Relaxed structures from a DFT study of an O vacancy in amorphous Ga-Zn oxide (Ga:Zn = 1:1)

They can include metastable forms and reference structures, such as a clean host or a free molecule. Learned potentials proposed many of the starting structures, and made any amorphous part.

A periodic cell (Ga36O89Zn36, charge +2), relaxed in HSE06:
161
Lattice="12.6413 0 0 0 12.6413 0 0 0 12.6413" pbc="T T T"
O 10.977 1.141 0.036
O 7.871 12.293 0.194
Ga 10.404 2.846 0.34
O 5.577 9.953 0.35
Zn 8.737 7.85 0.527
O 3.929 2.68 0.584
O 11.825 3.937 0.789
Ga 4.13 11.001 0.946
Zn 12.333 0.134 1.047
Zn 7.404 1.369 0.992
O 6.343 4.515 1.144
O 8.92 5.714 1.055
O 10.986 11.06 1.187
O 2.416 7.637 1.255
Ga 11.661 9.326 1.276
O 10.607 7.839 1.365
Zn 2.638 1.306 1.474
O 8.953 2.718 1.516
Zn 6.285 8.49 1.616
Zn 7.242 11.083 1.578
O 8.12 9.281 1.722
Ga 5.152 3.256 1.821
O 1.359 12.406 1.778
Ga 7.986 4.403 2.084
O 5.45 11.802 2.148
O 0.504 9.31 2.314
O 1.489 2.801 2.438
Ga 10.545 6.291 2.416
Ga 0.113 4.002 2.462
O 6.487 2.115 2.565
O 12.383 5.852 2.602
O 3.276 10.359 2.562
Ga 1.5 10.838 2.711
Zn 1.012 7.36 2.766
Zn 3.549 8.37 2.795
O 8.656 12.213 2.797
Zn 9.668 1.505 2.871
Ga 10.386 11.547 2.922
O 11.325 0.497 2.991
O 3.603 1.19 3.226
O 9.648 4.804 3.218
O 5.412 8.034 3.187
O 4.293 3.797 3.422
Zn 9.032 8.984 3.475
O 7.104 4.81 3.69
Ga 4.615 12.392 3.65
O 11.738 3.102 3.784
O 10.648 10.032 3.808
Ga 2.664 2.743 3.901
O 2.497 7.279 4.004
O 9.876 7.255 4.006
Ga 6.951 1.884 4.311
Zn 12.489 1.378 4.384
O 0.9 11.233 4.448
Zn 7.686 11.565 4.41
O 8.813 1.909 4.548
O 7.502 9.705 4.45
Ga 5.574 4.42 4.626
Zn 8.415 5.831 4.645
Ga 10.466 4.034 4.668
O 6.194 0.203 4.785
O 1.956 4.276 4.786
Ga 6.255 8.426 4.768
Ga 2.955 5.845 4.971
Zn 12.106 10.018 5.101
O 1.786 1.509 5.221
O 12.631 8.152 5.283
O 3.791 11.736 5.293
Ga 11.104 7.233 5.417
O 11.511 5.405 5.467
O 4.716 5.73 5.537
Ga 1.989 12.281 5.487
O 6.293 2.994 5.613
O 7.388 7.141 5.563
O 9.115 11.82 5.692
Ga 9.629 0.92 5.921
O 11.415 1.145 6.009
O 9.23 4.31 6.067
Zn 0.588 4.763 6.111
O 5.224 8.601 6.259
Zn 5.255 12.639 6.478
O 2.037 6.129 6.627
Zn 4.05 10.006 6.609
Zn 1.346 7.995 6.729
O 10.993 9.808 6.855
Zn 7.733 3.16 6.965
O 10.024 6.979 6.979
Ga 9.332 10.591 7.019
Zn 5.426 6.828 7.075
Ga 8.273 7.578 7.132
Zn 2.637 2.022 7.157
O 2.313 9.633 7.242
O 1.29 12.312 7.183
Ga 10.437 5.143 7.331
O 8.705 1.549 7.359
O 3.662 3.662 7.416
Zn 12.426 1.048 7.622
O 8.07 9.325 7.59
O 12.072 4.332 7.716
O 4.341 1.046 7.807
O 5.256 11.127 7.885
Ga 3.003 5.236 7.968
O 7.152 6.555 8.175
O 1.156 2.152 8.335
O 0.162 7.64 8.268
Ga 1.654 10.94 8.348
Ga 11.747 9.101 8.393
O 4.205 6.463 8.548
O 9.225 11.567 8.546
Zn 4.89 2.872 8.688
O 6.796 3.502 8.727
Zn 6.467 9.78 8.704
Ga 9.27 0.701 8.894
O 9.458 4.695 8.862
Ga 0.594 3.693 9.04
Ga 7.641 5.119 9.136
Ga 4.421 12.317 9.089
O 10.989 1.43 9.167
O 0.152 10.425 9.189
O 1.807 5.027 9.352
O 2.775 11.696 9.666
Zn 10.51 3.312 9.781
Zn 1.006 6.802 9.762
O 10.618 8.852 9.831
O 5.312 8.617 10.032
Zn 9.32 10.313 10.058
Ga 4.101 7.234 10.202
O 8.275 1.133 10.314
O 4.089 2.625 10.445
O 7.398 10.265 10.521
O 5.358 0.073 10.559
O 12.322 3.418 10.608
Zn 7.332 2.781 10.685
Zn 11.683 0.68 10.806
O 2.404 7.636 10.859
O 7.42 4.987 10.971
Zn 12.199 10.641 11.014
O 10.511 11.578 10.976
Zn 7.172 12.289 10.999
O 12.277 6.275 11.139
Ga 11.177 7.723 11.205
O 9.681 3.7 11.541
O 4.354 5.859 11.512
O 9.49 7.097 11.487
Ga 6.27 9.117 11.501
Ga 2.321 11.9 11.494
Zn 3.334 3.922 11.572
O 0.544 12.325 11.583
Ga 4.719 1.472 11.771
Ga 0.086 4.649 11.923
Ga 9.018 5.382 11.855
O 12.317 9.003 12.135
O 6.394 2.089 12.192
Zn 6.09 5.739 12.318
O 1.815 4.696 12.42
Zn 1.767 8.774 12.411
O 2.746 10.384 12.407
O 6.777 7.61 12.521
O 3.572 0.145 12.599
Zn 2.755 6.341 12.601
Zn 9.731 12.109 12.606

A periodic cell (Ga36O89Zn36, charge +2), relaxed in r2SCAN:
161
Lattice="12.6413 0 0 0 12.6413 0 0 0 12.6413" pbc="T T T"
Zn 2.838 6.399 0.053
O 7.806 12.153 0.118
O 5.641 9.889 0.35
Ga 10.443 2.986 0.427
O 3.912 2.623 0.589
Zn 8.836 7.656 0.704
Ga 4.257 11.039 0.85
O 11.93 3.98 0.887
Zn 12.215 0.096 0.975
O 8.732 5.636 0.985
O 11.071 11.05 1.131
Zn 6.854 0.853 1.155
O 6.22 4.491 1.179
O 2.52 7.748 1.315
Ga 11.73 9.345 1.319
Zn 2.61 1.297 1.424
O 10.755 7.792 1.542
Zn 7.442 10.854 1.492
O 9.01 2.819 1.561
Zn 6.324 8.327 1.604
O 1.319 12.447 1.623
Ga 5.134 3.178 1.847
O 8.176 9.078 1.847
Ga 7.91 4.343 2.023
O 5.609 11.926 2.001
O 1.575 2.757 2.397
O 0.583 9.38 2.44
Ga 0.288 4.038 2.52
O 6.524 2.088 2.601
O 3.439 10.589 2.606
Ga 1.597 10.969 2.628
O 8.594 12.098 2.738
Zn 9.449 1.451 2.823
O 0.002 5.886 2.796
Ga 10.872 6.466 2.816
Zn 3.643 8.477 2.823
Ga 10.371 11.55 2.795
O 11.221 0.569 2.883
Zn 1.179 7.418 2.86
O 3.612 1.077 3.149
O 5.464 8.089 3.222
O 9.871 4.975 3.273
O 4.385 3.672 3.5
Ga 4.55 12.211 3.543
Zn 9.107 8.94 3.626
O 7.202 4.721 3.706
O 10.695 10.058 3.729
Ga 2.74 2.674 3.864
O 11.986 3.203 3.935
O 2.646 7.41 4.113
Zn 12.418 1.324 4.292
O 10.049 7.334 4.333
Ga 6.891 1.795 4.382
O 0.929 11.339 4.359
Zn 7.663 11.513 4.39
O 8.724 1.666 4.586
O 2.032 4.288 4.632
O 7.58 9.64 4.599
Zn 12.373 9.798 4.6
O 6.118 0.09 4.749
Ga 10.675 4.151 4.722
Ga 5.675 4.355 4.685
Zn 8.516 5.763 4.666
Ga 6.305 8.365 4.832
Ga 2.994 5.85 4.96
O 1.817 1.51 5.157
O 0.077 8.063 5.275
O 3.739 11.663 5.286
O 4.753 5.68 5.522
Ga 1.978 12.303 5.512
O 7.384 7.015 5.582
O 6.37 2.941 5.731
O 9.087 11.663 5.695
O 11.396 1.022 5.919
O 11.625 5.344 5.911
Ga 11.107 7.451 5.907
Ga 9.603 0.76 5.962
O 9.288 4.186 5.954
Zn 0.711 4.47 6.043
O 5.197 8.565 6.282
Zn 5.165 12.607 6.43
O 2.023 6.063 6.593
Zn 3.996 9.976 6.554
Zn 1.413 7.968 6.723
O 10.807 9.302 6.797
Ga 9.252 10.353 6.947
Zn 2.533 2.063 7.01
Zn 7.875 3.015 7.12
Zn 5.318 6.774 7.074
O 9.872 6.818 7.228
Ga 8.134 7.413 7.238
O 2.214 9.738 7.159
O 1.318 12.529 7.256
O 3.61 3.627 7.417
Ga 10.275 5.009 7.398
Zn 12.361 1.193 7.54
O 8.841 1.367 7.515
O 0.787 2.909 7.496
O 7.948 9.182 7.637
O 4.161 0.98 7.74
O 5.201 11.083 7.853
Ga 2.936 5.196 7.974
O 6.934 6.418 8.228
O 0.189 7.645 8.242
Ga 1.571 11.011 8.327
Ga 11.716 9.072 8.425
O 8.914 4.231 8.544
O 4.094 6.469 8.543
O 9.447 11.327 8.474
Zn 4.693 2.725 8.72
O 11.454 4.503 8.701
Zn 6.339 9.674 8.656
O 6.545 3.218 8.913
Ga 9.54 0.418 9.011
Ga 4.361 12.269 9.038
Ga 0.453 3.821 9.074
O 0.041 10.495 9.124
O 11.166 1.408 9.19
Ga 7.304 4.915 9.167
O 1.765 5.05 9.382
Zn 10.293 3.248 9.657
O 2.74 11.64 9.681
Zn 0.975 6.822 9.776
O 10.664 8.776 9.897
O 5.25 8.584 10.034
Zn 9.281 10.156 10.084
Ga 4.053 7.195 10.214
O 5.409 0.184 10.392
O 8.465 0.927 10.419
O 3.843 2.544 10.47
O 7.351 10.167 10.454
Zn 7.203 2.401 10.595
O 0.181 3.137 10.781
Zn 12.179 1.262 10.901
O 2.374 7.635 10.891
O 10.346 11.544 10.919
Zn 7.088 12.097 10.944
O 7.399 4.933 10.992
Zn 12.055 10.765 10.989
O 12.343 6.213 11.201
Ga 11.239 7.674 11.281
O 9.959 3.822 11.489
O 4.337 5.826 11.511
Ga 6.283 9.007 11.485
Ga 2.297 11.849 11.516
O 0.545 12.364 11.516
Zn 3.253 3.91 11.619
O 9.545 7.094 11.595
Ga 4.666 1.47 11.738
Ga 9 5.359 11.817
Ga 0.183 4.594 11.989
Zn 9.529 0.053 12.142
O 6.367 1.945 12.243
O 12.356 9.026 12.161
Zn 6.088 5.664 12.316
Zn 1.746 8.768 12.394
O 3.641 0.071 12.536
O 6.777 7.534 12.516
O 2.747 10.367 12.482
O 11.005 1.286 12.586
O 1.88 4.769 12.599

A periodic cell (Ga36O89Zn36, charge +2), relaxed in HSE06:
161
Lattice="12.6413 0 0 0 12.6413 0 0 0 12.6413" pbc="T T T"
Zn 2.838 6.387 0.037
O 7.795 12.177 0.122
O 5.634 9.896 0.343
Ga 10.434 2.991 0.42
O 3.909 2.615 0.588
Zn 8.847 7.653 0.725
Ga 4.257 11.043 0.846
O 11.931 3.967 0.874
Zn 12.197 0.096 0.988
O 8.713 5.633 0.983
Zn 6.798 0.849 1.143
O 6.207 4.486 1.167
O 11.121 11.034 1.203
O 2.53 7.743 1.297
Ga 11.764 9.332 1.302
Zn 2.603 1.302 1.431
Zn 7.494 10.87 1.488
O 9.017 2.833 1.569
O 10.765 7.811 1.577
Zn 6.336 8.363 1.612
O 1.319 12.444 1.598
Ga 5.122 3.185 1.843
O 8.188 9.087 1.847
Ga 7.89 4.338 2.006
O 5.596 11.933 1.997
O 1.572 2.772 2.401
Ga 0.27 4.031 2.51
O 0.591 9.377 2.455
O 6.513 2.096 2.594
O 3.438 10.593 2.594
Ga 1.602 10.977 2.615
Zn 9.43 1.437 2.81
O 0.004 5.879 2.785
Ga 10.89 6.491 2.846
Zn 1.203 7.39 2.817
Zn 3.643 8.471 2.824
Ga 10.394 11.548 2.831
O 8.614 12.086 2.754
O 11.215 0.579 2.887
O 3.6 1.079 3.155
O 5.46 8.079 3.215
O 9.885 5.007 3.281
O 4.38 3.672 3.492
Ga 4.544 12.218 3.538
Zn 9.11 8.964 3.64
O 7.198 4.73 3.686
O 10.671 10.106 3.838
Ga 2.732 2.677 3.863
O 11.978 3.211 3.931
O 2.642 7.387 4.093
Zn 12.398 1.336 4.304
O 10.057 7.356 4.345
O 0.949 11.345 4.343
Ga 6.877 1.794 4.37
Zn 7.662 11.518 4.407
O 8.705 1.65 4.576
O 7.544 9.647 4.56
Zn 12.402 9.791 4.566
O 6.106 0.098 4.74
Ga 10.685 4.179 4.718
O 2.047 4.281 4.651
Ga 5.673 4.361 4.662
Zn 8.51 5.765 4.656
Ga 6.296 8.364 4.823
Ga 2.998 5.846 4.96
O 1.82 1.506 5.16
O 0.067 8.078 5.308
O 3.739 11.662 5.279
O 4.755 5.675 5.511
Ga 1.982 12.302 5.507
O 7.396 7.034 5.569
O 6.373 2.954 5.706
O 9.029 11.67 5.765
Ga 9.586 0.759 5.946
O 11.376 1.004 5.925
O 9.294 4.196 5.941
O 11.628 5.337 5.916
Ga 11.089 7.495 5.921
Zn 0.716 4.479 6.044
O 5.195 8.557 6.274
Zn 5.16 12.596 6.426
O 2.036 6.063 6.593
Zn 4.002 9.972 6.56
Zn 1.41 7.966 6.736
O 10.796 9.301 6.84
Zn 2.532 2.068 7.007
Ga 9.265 10.367 7.001
Zn 7.879 3.044 7.087
Zn 5.32 6.767 7.066
O 9.866 6.82 7.219
Ga 8.132 7.422 7.229
O 2.226 9.734 7.174
O 1.312 12.51 7.247
O 3.607 3.625 7.421
Ga 10.277 5.017 7.387
Zn 12.358 1.182 7.536
O 8.813 1.379 7.487
O 0.782 2.896 7.503
O 7.952 9.187 7.646
O 4.161 0.976 7.735
O 5.201 11.083 7.856
Ga 2.939 5.193 7.969
O 6.944 6.401 8.199
O 0.209 7.652 8.262
Ga 1.576 11.007 8.327
Ga 11.729 9.064 8.445
O 8.915 4.23 8.526
O 4.102 6.454 8.542
O 9.497 11.337 8.526
Zn 4.691 2.724 8.718
O 11.454 4.503 8.686
Zn 6.336 9.671 8.667
O 6.543 3.227 8.922
Ga 9.506 0.453 8.959
Ga 4.362 12.274 9.031
Ga 0.448 3.822 9.065
O 0.054 10.488 9.132
O 11.142 1.4 9.193
Ga 7.315 4.917 9.165
O 1.762 5.041 9.364
Zn 10.298 3.272 9.661
O 2.747 11.643 9.675
Zn 0.986 6.806 9.785
O 10.668 8.738 9.891
O 5.251 8.566 10.042
Zn 9.281 10.12 10.114
Ga 4.064 7.176 10.21
O 5.422 0.196 10.371
O 8.466 0.889 10.404
O 3.834 2.538 10.465
O 7.337 10.15 10.456
Zn 7.166 2.328 10.553
O 0.168 3.144 10.768
Zn 12.181 1.275 10.903
O 2.393 7.619 10.89
O 7.412 5.01 10.974
Zn 12.072 10.77 10.986
Zn 7.074 12.063 10.956
O 10.321 11.384 11.089
O 12.347 6.203 11.2
Ga 11.255 7.67 11.282
O 9.945 3.831 11.491
O 4.345 5.816 11.509
Ga 6.273 8.997 11.492
Ga 2.3 11.856 11.508
O 0.554 12.374 11.491
Zn 3.275 3.912 11.624
O 9.574 7.1 11.632
Ga 4.653 1.469 11.728
Ga 9.001 5.376 11.821
Ga 0.186 4.588 11.984
Zn 9.517 0.069 12.106
O 6.35 1.944 12.224
O 12.381 9.002 12.164
Zn 6.102 5.68 12.314
Zn 1.776 8.769 12.376
O 3.648 0.067 12.519
O 6.777 7.547 12.53
O 2.748 10.38 12.474
O 10.995 1.292 12.578
O 1.879 4.761 12.588

A periodic cell (Ga36O89Zn36), relaxed in r2SCAN:
161
Lattice="12.6413 0 0 0 12.6413 0 0 0 12.6413" pbc="T T T"
O 11.113 1.293 0.033
O 7.968 12.038 0.108
Ga 10.325 2.984 0.198
Zn 2.67 6.34 0.202
O 5.653 9.852 0.428
O 4.089 2.726 0.48
O 11.48 4.365 0.641
Zn 8.782 7.705 0.664
O 6.718 4.272 0.816
Ga 4.269 11.052 0.893
O 9.199 5.897 1.047
Ga 11.586 9.423 1.144
Zn 12.282 0.408 1.31
Zn 7.111 0.68 1.306
O 2.369 7.764 1.341
O 10.961 11.224 1.273
Zn 2.744 1.367 1.355
O 1.407 12.52 1.448
Zn 7.38 10.78 1.533
O 9.152 2.931 1.643
Ga 5.364 3.171 1.714
Zn 6.257 8.29 1.699
O 11.447 7.685 1.793
Ga 10.954 5.862 1.894
O 8.077 9.027 1.933
Ga 8.282 4.593 2.02
O 5.596 11.913 2.013
O 0.409 9.689 2.4
O 6.63 2.072 2.499
O 1.533 2.596 2.479
O 3.383 10.565 2.567
Ga 1.594 11.099 2.558
O 0.061 5.658 2.664
O 8.372 12.1 2.791
Zn 3.414 8.447 2.857
Ga 10.185 11.807 2.909
O 11.269 0.688 3.032
Zn 0.579 7.577 3.04
O 3.717 1.101 3.107
Zn 10.121 2.285 3.187
O 4.469 3.785 3.222
Ga 0.66 4.051 3.167
O 5.261 7.985 3.225
O 9.925 4.955 3.284
O 7.164 5.152 3.397
Ga 4.639 12.244 3.623
Zn 8.968 9.091 3.67
Ga 2.891 2.613 3.849
O 10.42 10.387 3.98
O 11.851 3.162 4.112
Ga 7.038 1.773 4.242
O 2.351 7.462 4.194
O 0.931 11.633 4.266
O 2.074 4.277 4.413
Ga 5.702 4.565 4.398
O 9.664 7.527 4.44
Zn 12.26 10.138 4.385
Zn 12.579 1.252 4.533
O 8.87 1.72 4.602
Zn 8.494 6.013 4.552
O 7.309 9.686 4.583
Zn 7.625 11.534 4.551
O 6.135 0.196 4.726
Ga 10.837 4.538 4.837
Ga 6.133 8.324 4.84
Ga 2.888 5.851 4.922
O 12.609 8.364 4.986
O 1.931 1.54 5.24
O 3.812 11.625 5.233
O 6.459 3.144 5.313
O 4.659 5.665 5.407
O 11.756 5.918 5.546
Ga 2.117 12.295 5.53
O 7.155 6.946 5.654
Ga 10.975 7.664 5.675
O 9.344 4.47 5.995
O 8.862 11.814 6.034
O 11.463 0.802 6.053
Ga 9.655 0.853 6.085
Zn 1.576 8.179 6.123
O 4.972 8.433 6.238
Zn 4.119 10.083 6.526
Zn 7.869 3.251 6.645
O 2.105 6.182 6.604
Zn 5.736 0.196 6.725
O 10.777 9.298 6.73
Ga 9.219 10.316 7.019
Zn 0.238 5.879 7.092
Zn 5.309 6.681 7.067
O 2.308 9.673 7.066
Zn 2.473 1.994 7.188
Ga 8.085 7.385 7.221
O 1.309 12.298 7.189
O 9.853 6.892 7.285
O 3.546 3.606 7.367
O 9.05 1.886 7.484
Ga 10.096 5.105 7.634
O 7.854 9.165 7.565
O 4.091 0.928 7.746
Zn 12.393 0.891 7.709
O 11.788 4.484 7.916
O 5.223 10.968 7.908
Ga 2.921 5.158 7.973
O 0.216 7.607 8.068
Zn 7.364 1.011 8.204
O 6.66 3.265 8.263
O 6.957 6.374 8.275
Ga 1.619 10.844 8.286
O 0.986 2.181 8.384
Ga 11.628 8.973 8.361
Zn 4.825 2.703 8.54
O 4.161 6.303 8.646
O 9.759 10.886 8.645
Zn 6.381 9.661 8.753
O 9.11 4.396 8.974
Ga 4.377 12.214 8.988
Ga 0.323 3.688 9.09
Ga 7.291 4.779 9.104
O 0.069 10.319 9.087
O 1.553 5.076 9.216
O 11.141 1.154 9.329
Zn 9.543 2.53 9.471
Ga 9.944 12.414 9.543
O 2.78 11.505 9.632
Zn 0.963 6.916 9.742
O 10.634 8.449 9.809
O 8.367 0.675 9.863
O 5.278 8.518 10.113
Ga 4.036 7.165 10.258
O 5.376 0.026 10.441
O 4.121 2.66 10.39
Zn 9.35 9.779 10.487
O 7.415 10.117 10.531
O 12.377 3.334 10.802
O 6.788 4.6 10.832
O 2.356 7.674 10.834
Zn 12.304 10.859 10.921
Zn 12.285 1.378 10.957
O 10.449 11.431 11.042
Zn 7.175 12.19 10.972
O 12.294 6.389 11.2
O 0.689 12.464 11.317
O 9.165 3.019 11.433
Ga 11.363 7.929 11.413
Ga 6.281 9.034 11.543
Ga 2.41 11.901 11.453
Ga 4.792 1.453 11.618
Zn 3.426 3.986 11.559
O 4.278 5.913 11.701
Ga 7.415 3.256 11.908
Ga 0.084 4.745 11.972
O 12.594 9.269 12.11
Zn 6.149 5.805 12.197
O 6.529 1.707 12.255
O 1.842 4.704 12.401
Zn 1.87 8.824 12.407
O 10.033 8.786 12.362
O 2.896 10.415 12.399
O 3.674 0.185 12.521
O 6.862 7.545 12.548
Zn 9.855 12.288 12.636

A periodic cell (Ga36O89Zn36), relaxed in HSE06:
161
Lattice="12.6413 0 0 0 12.6413 0 0 0 12.6413" pbc="T T T"
O 11.118 1.301 0.045
Zn 9.865 12.278 0.002
O 7.973 12.048 0.114
Ga 10.326 2.989 0.205
Zn 2.686 6.338 0.169
O 5.655 9.855 0.426
O 4.096 2.728 0.483
O 11.477 4.375 0.627
Zn 8.781 7.705 0.656
O 6.723 4.271 0.819
Ga 4.268 11.045 0.892
O 9.199 5.898 1.053
Ga 11.602 9.416 1.147
Zn 12.278 0.412 1.332
Zn 7.075 0.672 1.299
O 2.415 7.766 1.302
O 10.96 11.213 1.283
Zn 2.745 1.359 1.355
Zn 7.399 10.78 1.532
O 1.402 12.516 1.456
O 9.165 2.948 1.654
Ga 5.369 3.174 1.713
Zn 6.26 8.303 1.699
O 11.444 7.685 1.803
Ga 10.949 5.863 1.892
O 8.081 9.023 1.93
Ga 8.284 4.6 2.025
O 5.586 11.914 2.007
O 0.415 9.684 2.401
O 6.631 2.074 2.496
O 1.528 2.604 2.474
O 3.381 10.566 2.556
Ga 1.597 11.094 2.558
O 0.045 5.648 2.674
Zn 3.412 8.422 2.846
O 8.379 12.085 2.797
Ga 10.187 11.797 2.915
O 11.262 0.681 3.044
O 3.712 1.104 3.107
Zn 0.548 7.565 3.08
Zn 10.111 2.273 3.198
O 4.472 3.778 3.218
Ga 0.656 4.049 3.172
O 5.262 7.982 3.221
O 9.923 4.972 3.289
O 7.162 5.148 3.399
Ga 4.636 12.251 3.617
Zn 8.965 9.09 3.673
Ga 2.883 2.613 3.836
O 10.423 10.383 3.984
O 11.842 3.174 4.115
Ga 7.033 1.771 4.237
O 2.339 7.449 4.181
O 0.942 11.614 4.266
O 2.078 4.276 4.399
Ga 5.698 4.559 4.392
Zn 12.262 10.132 4.382
O 9.648 7.533 4.467
Zn 12.565 1.273 4.554
O 8.861 1.706 4.606
Zn 8.484 6.012 4.564
O 7.294 9.687 4.562
Zn 7.629 11.533 4.562
O 6.134 0.195 4.711
Ga 10.832 4.553 4.834
Ga 6.128 8.326 4.833
Ga 2.883 5.848 4.915
O 12.6 8.361 5.004
O 1.926 1.538 5.23
O 3.809 11.631 5.222
O 6.464 3.143 5.301
O 4.652 5.659 5.394
Ga 2.115 12.296 5.522
O 11.742 5.923 5.564
O 7.146 6.954 5.662
Ga 10.964 7.665 5.69
O 9.345 4.468 5.995
O 8.87 11.804 6.044
Ga 9.645 0.849 6.09
O 11.449 0.807 6.061
Zn 1.57 8.174 6.141
O 4.968 8.439 6.225
Zn 4.118 10.086 6.53
O 2.097 6.175 6.591
Zn 5.719 0.211 6.711
Zn 7.859 3.248 6.653
O 10.774 9.291 6.751
Ga 9.225 10.315 7.037
Zn 0.23 5.878 7.105
Zn 5.308 6.686 7.053
O 2.306 9.679 7.065
Zn 2.473 2 7.185
Ga 8.079 7.39 7.225
O 1.309 12.296 7.179
O 9.84 6.887 7.291
O 3.541 3.61 7.374
O 9.044 1.881 7.485
Ga 10.09 5.103 7.631
O 7.857 9.168 7.567
O 4.085 0.929 7.749
Zn 12.391 0.885 7.711
O 11.777 4.487 7.925
O 5.213 10.96 7.921
Ga 2.919 5.164 7.96
O 0.225 7.611 8.07
Zn 7.372 0.984 8.204
O 6.653 3.293 8.26
O 6.957 6.38 8.278
Ga 1.626 10.852 8.282
O 0.974 2.192 8.359
Ga 11.644 8.975 8.367
Zn 4.826 2.709 8.538
O 4.148 6.317 8.628
O 9.761 10.892 8.655
Zn 6.383 9.665 8.761
O 9.107 4.394 8.969
Ga 4.384 12.22 8.987
Ga 0.319 3.688 9.082
Ga 7.295 4.789 9.106
O 0.081 10.322 9.084
O 1.542 5.078 9.186
O 11.14 1.148 9.335
Zn 9.535 2.529 9.473
O 2.784 11.52 9.624
Ga 9.948 12.413 9.556
Zn 0.972 6.909 9.746
O 10.653 8.454 9.813
O 8.374 0.667 9.868
O 5.285 8.511 10.12
Ga 4.045 7.162 10.245
O 5.377 0.025 10.444
O 4.125 2.657 10.392
Zn 9.36 9.776 10.49
O 7.418 10.109 10.54
O 12.393 3.333 10.796
O 6.815 4.603 10.837
O 2.37 7.667 10.829
Zn 12.312 10.859 10.92
Zn 12.282 1.377 10.965
O 10.455 11.431 11.047
Zn 7.177 12.186 10.976
O 12.298 6.391 11.2
O 0.7 12.464 11.309
O 9.165 3.014 11.445
Ga 11.373 7.93 11.414
Ga 2.419 11.912 11.442
Ga 6.282 9.031 11.547
Ga 4.793 1.454 11.613
Zn 3.432 3.978 11.571
O 4.293 5.905 11.675
Ga 7.419 3.259 11.916
Ga 0.084 4.745 11.964
O 12.599 9.266 12.114
Zn 6.159 5.805 12.189
O 6.523 1.717 12.255
O 1.839 4.708 12.387
Zn 1.889 8.834 12.397
O 10.045 8.771 12.36
O 2.907 10.43 12.383
O 3.671 0.196 12.511
O 6.861 7.547 12.547
